Relaxed point defects in Mo2Ti (Cmmm)

Each is one defect in a periodic cell, named by the atoms that it adds and removes. Nearby atoms may have rearranged, and its site needn't be the most stable one. Unless it was free, the lattice is the bulk crystal's, which may come from another functional.

One Ti vacancy (Mo36Ti17), relaxed in r2SCAN:
53
Lattice="0 0 9.4162 -6.6891 -6.7039 0 6.6891 -6.7039 0" pbc="T T T"
Mo 0 -11.15 1.493
Mo -2.125 -8.909 1.49
Mo 2.125 -8.909 1.49
Mo 0 -6.767 1.503
Mo -4.455 -6.722 1.58
Mo 4.455 -6.722 1.58
Mo -2.216 -4.515 1.579
Mo 2.216 -4.515 1.579
Mo 0 -2.18 1.563
Ti -2.216 -11.145 3.117
Ti 2.216 -11.145 3.117
Mo -2.22 -6.708 3.125
Mo 2.22 -6.708 3.125
Ti 0 -4.429 3.135
Ti -2.234 -2.254 3.133
Ti 2.234 -2.254 3.133
Mo 0 -0.001 3.137
Ti 0 -8.952 3.174
Mo 0 -11.239 4.704
Mo -2.242 -8.882 4.703
Mo 2.242 -8.882 4.703
Mo -4.455 -6.695 4.704
Mo 0 -6.676 4.702
Mo 4.455 -6.695 4.704
Mo -2.238 -4.52 4.703
Mo 2.238 -4.52 4.703
Mo 0 -2.174 4.703
Ti 0 -8.952 6.234
Ti -2.216 -11.144 6.291
Ti 2.216 -11.144 6.291
Mo -2.22 -6.707 6.281
Mo 2.22 -6.707 6.281
Ti 0 -4.43 6.27
Ti -2.233 -2.254 6.273
Ti 2.233 -2.254 6.273
Mo 0 -0.002 6.27
Mo -4.456 -6.721 7.827
Mo 4.456 -6.721 7.827
Mo -2.216 -4.515 7.828
Mo 2.216 -4.515 7.828
Mo 0 -2.181 7.843
Mo 0 -11.149 7.915
Mo -2.127 -8.909 7.915
Mo 2.127 -8.909 7.915
Mo 0 -6.766 7.904
Ti -4.429 -8.962 9.411
Ti 4.429 -8.962 9.411
Mo -2.236 -6.688 9.411
Mo 2.236 -6.688 9.411
Ti -4.426 -4.519 9.412
Ti 0 -4.46 9.411
Ti 4.426 -4.519 9.412
Mo 0 0 9.412

One Mo vacancy (Mo35Ti18), relaxed in r2SCAN:
53
Lattice="0 0 9.4162 -6.6891 -6.7039 0 6.6891 -6.7039 0" pbc="T T T"
Mo 0 -13.403 0.012
Ti -2.163 -11.132 0.029
Ti 2.163 -11.132 0.029
Ti 0 -8.964 0.041
Ti 0 -4.445 0.003
Mo -2.269 -8.828 1.569
Mo 2.269 -8.828 1.569
Mo -4.486 -6.708 1.569
Mo 0 -6.698 1.569
Mo 4.486 -6.708 1.569
Mo -2.275 -4.514 1.569
Mo 2.275 -4.514 1.569
Mo 0 -2.174 1.569
Mo 0 -13.403 3.127
Ti -2.163 -11.132 3.109
Ti 2.163 -11.132 3.109
Ti 0 -8.964 3.098
Mo -2.242 -6.68 3.143
Mo 2.242 -6.68 3.143
Ti 0 -4.445 3.136
Ti -2.226 -2.258 3.144
Ti 2.226 -2.258 3.144
Mo 0 -11.245 4.725
Mo -2.213 -8.89 4.693
Mo 2.213 -8.89 4.693
Mo -4.47 -6.703 4.695
Mo 0 -6.695 4.709
Mo 4.47 -6.703 4.695
Mo -2.243 -4.529 4.707
Mo 2.243 -4.529 4.707
Mo 0 -2.19 4.709
Ti -2.22 -11.157 6.277
Ti 2.22 -11.157 6.277
Ti 0 -8.949 6.277
Mo -2.238 -6.706 6.277
Mo 2.238 -6.706 6.277
Ti 0 -4.447 6.277
Ti -2.242 -2.27 6.277
Ti 2.242 -2.27 6.277
Mo 0 -0.023 6.277
Mo 0 -11.245 7.83
Mo 0 -6.695 7.846
Mo -2.243 -4.529 7.848
Mo 2.243 -4.529 7.848
Mo 0 -2.19 7.846
Mo -2.213 -8.89 7.862
Mo 2.213 -8.89 7.862
Mo -4.47 -6.703 7.86
Mo 4.47 -6.703 7.86
Mo -2.242 -6.68 9.412
Mo 2.242 -6.68 9.412
Ti -2.226 -2.258 9.411
Ti 2.226 -2.258 9.411
